Relaxed structures: I4/mmm HfH2(112) on I4/mcm Fe2B(101)

2 cells of HfH2(112) on 2 of Fe2B(101), with [1-10] along [010]; the film is strained by +4.1% and +1.5% in the plane and −3.2% along its normal. The learned potential PET-MAD placed the film on the substrate, for up to three pairs of terminations. DFT then relaxed up to 6 Å on each side of the interface, with the rest of the substrate held and the rest of the film rigid, and the same atoms of each slab alone.

The interface (14 B, 28 Fe, 28 H and 14 Hf atoms), relaxed in r2SCAN+rVV10:
84
Lattice="-3.0969 4.028 0 -5.2391 -4.028 0 0 0 34.56" pbc="T T F"
Fe -7.662 -0.553 6.517
Fe -3.494 -0.553 6.517
B -3.516 -2.703 6.787
B -2.445 1.325 6.787
Fe -5.6 -2.171 7.056
Fe -4.529 1.857 7.056
Fe -5.6 -0.031 8.142
Fe -1.432 -0.031 8.142
B -4.587 -3.527 8.411
B -3.516 0.501 8.411
Fe -3.538 -1.649 8.681
Fe -2.467 2.379 8.681
Fe -5.637 -2.2 9.766
Fe -4.566 1.828 9.766
B -4.587 -0.322 10.036
B -0.419 -0.322 10.036
Fe -6.671 0.209 10.305
Fe -2.503 0.209 10.305
Fe -3.574 -1.678 11.39
Fe -2.503 2.35 11.39
B -5.658 -1.146 11.66
B -1.49 -1.146 11.66
Fe -5.671 -3.303 11.927
Fe -4.606 0.723 11.92
Fe -6.711 0.202 13.044
Fe -2.539 0.211 13.02
B -2.519 -1.926 13.21
B -6.696 -1.934 13.255
Fe -4.626 -1.446 13.575
Fe -3.554 2.603 13.578
Fe -5.755 -3.305 14.644
Fe -4.709 0.715 14.584
B -3.701 -2.817 14.979
B -2.611 1.219 14.95
Fe -6.723 -0.959 15.239
Fe -2.586 -0.962 15.164
B -3.631 0.484 16.303
B -4.661 -3.568 16.431
Fe -4.643 -1.431 16.438
Fe -3.579 2.596 16.372
Fe -1.564 0.78 16.782
Fe -5.729 1.073 16.756
Hf -6.734 -0.993 18.262
H -4.59 -1.179 18.376
H -5.873 0.844 18.448
H -3.496 2.719 18.389
H -1.845 0.934 18.474
Hf -3.832 0.716 18.6
Hf -3.775 -2.207 19.944
H -5.854 -2.203 19.964
Hf -1.114 -0.195 19.971
H -7.432 -0.142 19.965
H -4.795 1.84 20.05
H -3.152 -0.311 20.131
Hf -6.682 -1.245 21.615
H -4.613 -1.247 21.596
H -6.144 0.76 21.598
H -1.976 0.773 21.605
H -3.522 2.763 21.613
Hf -4.056 0.763 21.677
H -5.963 -2.332 23.195
Hf -3.896 -2.311 23.195
H -7.546 -0.275 23.195
H -3.344 -0.318 23.195
Hf -1.276 -0.297 23.195
H -4.926 1.739 23.195
Hf -6.838 -1.368 24.731
Hf -4.218 0.646 24.731
H -4.738 -1.373 24.782
H -2.119 0.641 24.782
H -6.3 0.663 24.782
H -3.681 2.677 24.782
H -6.018 -2.501 26.266
H -3.399 -0.487 26.266
H -7.721 -0.288 26.263
H -5.102 1.726 26.263
Hf -4.011 -2.402 26.443
Hf -1.392 -0.388 26.443
Hf -6.894 -1.413 27.589
Hf -4.275 0.601 27.589
H -4.858 -1.342 28.02
H -6.298 0.543 28.023
H -2.239 0.672 28.02
H -3.679 2.557 28.023

The strained slab of I4/mmm HfH2(112) alone (28 H and 14 Hf atoms), relaxed in r2SCAN+rVV10:
42
Lattice="-3.0969 4.028 0 -5.2391 -4.028 0 0 0 23.04" pbc="T T F"
H -4.631 -1.128 6.685
H -6.066 0.739 6.685
H -2.012 0.886 6.685
H -3.447 2.753 6.685
Hf -6.654 -1.197 7.04
Hf -4.034 0.817 7.04
Hf -3.82 -2.223 8.234
Hf -1.2 -0.209 8.234
H -5.851 -2.293 8.404
H -3.232 -0.279 8.404
H -7.507 -0.14 8.404
H -4.887 1.874 8.405
H -4.62 -1.261 9.931
H -6.192 0.784 9.931
H -2.001 0.753 9.931
H -3.572 2.798 9.931
Hf -6.716 -1.245 9.966
Hf -4.096 0.769 9.966
H -5.968 -2.307 11.523
Hf -3.901 -2.286 11.523
H -7.551 -0.25 11.524
H -3.349 -0.293 11.523
Hf -1.281 -0.272 11.523
H -4.931 1.764 11.524
Hf -6.843 -1.344 13.059
H -4.743 -1.348 13.11
H -6.305 0.688 13.11
Hf -4.224 0.67 13.059
H -2.124 0.666 13.11
H -3.686 2.702 13.11
H -6.023 -2.476 14.594
H -3.404 -0.462 14.594
H -7.726 -0.263 14.591
H -5.107 1.751 14.591
Hf -4.016 -2.377 14.771
Hf -1.397 -0.363 14.771
Hf -6.899 -1.388 15.917
Hf -4.28 0.626 15.917
H -4.863 -1.317 16.349
H -2.244 0.697 16.349
H -6.303 0.568 16.351
H -3.684 2.582 16.351
